Relaxed surfaces of CaCuP (P63/mmc)

Miller indices refer to the conventional cell with roughly a = 4.0 Å, c = 7.8 Å. A slab's termination, or an adsorbate's site, needn't be the most stable one. Unless it was free, the lattice is the bulk crystal's, which may come from another functional.

A (10-12) slab (10 Ca, 10 Cu and 10 P atoms), relaxed in r2SCAN+rVV10:
30
Lattice="4.0008 0 0 0 10.4636 0 0 0 26.2697" pbc="T T F"
P 2 0.656 7.633
Cu 0 5.653 7.662
Ca 0 2.669 7.794
Ca 2 8.191 8.062
P 2 5.164 8.268
Cu 0 10.292 8.357
Cu 2 3.598 10.008
P 0 8.762 10.117
Ca 2 0.612 10.505
Ca 0 5.829 10.6
P 0 2.909 10.921
Cu 2 8.039 11.008
Cu 0 1.361 12.637
P 2 6.565 12.77
Ca 2 3.58 13.135
Ca 0 8.812 13.135
P 2 0.595 13.5
Cu 0 5.799 13.633
P 0 4.251 15.349
Cu 2 9.584 15.262
Ca 0 1.33 15.67
Ca 2 6.548 15.764
P 0 8.861 16.153
Cu 2 3.562 16.262
Cu 0 7.331 17.913
P 2 1.995 18.001
Ca 2 9.432 18.208
Ca 0 4.491 18.475
Cu 0 1.506 18.607
P 2 6.504 18.637

A (0001) slab (8 Ca, 8 Cu and 8 P atoms), relaxed in r2SCAN+rVV10:
24
Lattice="4.0008 0 0 0 6.9296 0 0 0 30.7002" pbc="T T F"
Ca 0 6.817 7.809
P 2 1.166 9.311
Cu 0 2.364 9.32
Cu 2 5.726 9.496
P 0 4.62 9.59
Ca 0 0.023 11.422
Ca 2 3.435 11.375
Cu 2 1.154 13.388
P 0 2.306 13.388
Cu 0 4.619 13.353
P 2 5.779 13.395
Ca 2 3.481 15.34
Ca 0 6.914 15.36
P 2 1.159 17.312
Cu 0 2.311 17.312
P 0 4.616 17.306
Cu 2 5.775 17.347
Ca 0 0.03 19.325
Ca 2 3.441 19.278
P 2 5.775 21.111
Cu 0 4.669 21.205
Cu 2 1.101 21.38
P 0 2.298 21.389
Ca 2 3.577 22.891

A (11-24) slab (16 Ca, 16 Cu and 16 P atoms), relaxed in r2SCAN+rVV10:
48
Lattice="6.9296 0 0 0 11.2024 0 0 0 24.82" pbc="T T F"
P 2.309 1.424 7.507
P 4.62 7.026 7.507
Ca 3.346 4.074 7.552
Ca 3.584 9.675 7.552
Cu 4.453 1.135 7.762
Cu 2.476 6.736 7.762
Cu 5.704 5.464 8.803
Cu 1.226 11.065 8.803
Ca 0.051 2.658 8.869
P 1.052 5.504 8.899
Ca 6.879 8.259 8.869
P 5.877 11.106 8.899
Cu 2.282 4.106 10.306
P 4.597 4.065 10.262
P 2.333 9.666 10.262
Cu 4.647 9.707 10.306
Ca 3.413 1.294 10.368
Ca 3.517 6.896 10.368
P 1.124 2.701 11.721
Cu 5.75 2.661 11.672
Ca 6.908 5.48 11.694
Cu 1.179 8.262 11.672
P 5.805 8.303 11.721
Ca 0.022 11.081 11.694
P 4.589 1.243 13.099
Cu 2.285 1.283 13.148
Ca 3.487 4.065 13.126
P 2.34 6.844 13.099
Cu 4.644 6.884 13.148
Ca 3.443 9.666 13.126
Ca 6.877 2.65 14.452
Cu 1.183 5.439 14.514
Ca 0.052 8.251 14.452
Cu 5.747 11.041 14.514
P 5.797 5.48 14.558
P 1.132 11.082 14.558
P 2.412 4.041 15.921
P 4.517 9.642 15.921
Ca 3.516 1.286 15.951
Cu 4.691 4.081 16.017
Ca 3.414 6.888 15.951
Cu 2.239 9.682 16.017
Cu 0.988 2.809 17.058
Cu 5.941 8.41 17.058
P 5.774 2.52 17.313
Ca 0.119 5.471 17.268
P 1.156 8.121 17.313
Ca 6.81 11.072 17.268

A (10-13) slab (20 Ca, 20 Cu and 20 P atoms), relaxed in r2SCAN+rVV10:
60
Lattice="8.0016 0 0 2.0004 13.0196 0 0 0 25.4521" pbc="T T F"
Ca 8.002 2.588 7.58
Cu 4.001 4.811 7.791
Cu 8.002 5.354 7.861
P 1.952 4.546 8.354
P 6.05 4.545 8.355
Ca 2.025 7.541 8.702
Ca 5.976 7.539 8.704
P 2 10.52 8.866
P 6.001 10.486 8.856
Cu 8.006 9.537 9.399
Cu 3.996 9.551 9.409
Ca 4.038 12.464 9.506
Ca 7.965 12.459 9.506
Cu 2.041 2.569 9.651
Cu 5.961 2.568 9.651
P 8.001 1.629 10.23
P 4.001 1.723 10.44
Ca 4.001 4.671 10.713
Ca 8.002 4.679 10.73
P 3.998 7.677 10.829
P 8.004 7.671 10.824
Cu 2.002 6.76 11.542
Cu 5.999 6.765 11.542
Ca 1.997 9.837 11.671
Ca 6.005 9.841 11.672
Cu 2 12.866 11.717
Cu 6.001 12.885 11.786
P 3.998 12.011 12.521
P 8.004 12.01 12.522
Ca 2 1.955 12.726
Ca 6.001 1.955 12.726
P 2.003 4.919 12.931
P 5.998 4.92 12.93
Cu 8.001 4.045 13.666
Cu 4.001 4.064 13.735
Ca 4.004 7.092 13.781
Ca 7.998 7.088 13.78
Cu 3.999 10.17 13.91
Cu 8.004 10.165 13.911
P 2.003 9.253 14.623
P 5.999 9.258 14.628
Ca 2 12.259 14.739
Ca 6.001 12.251 14.722
P 8.001 2.187 15.012
P 4.001 2.281 15.223
Cu 1.96 1.341 15.801
Cu 6.041 1.342 15.801
Ca 1.963 4.466 15.946
Ca 6.038 4.471 15.946
Cu 2.006 7.378 16.043
Cu 5.996 7.392 16.053
P 4.001 6.409 16.586
P 8.002 6.443 16.596
Ca 8.027 9.391 16.748
Ca 3.976 9.389 16.75
P 4.049 12.384 17.098
P 7.953 12.384 17.097
Cu 6.001 11.575 17.591
Cu 2 12.118 17.661
Ca 4.001 1.322 17.872
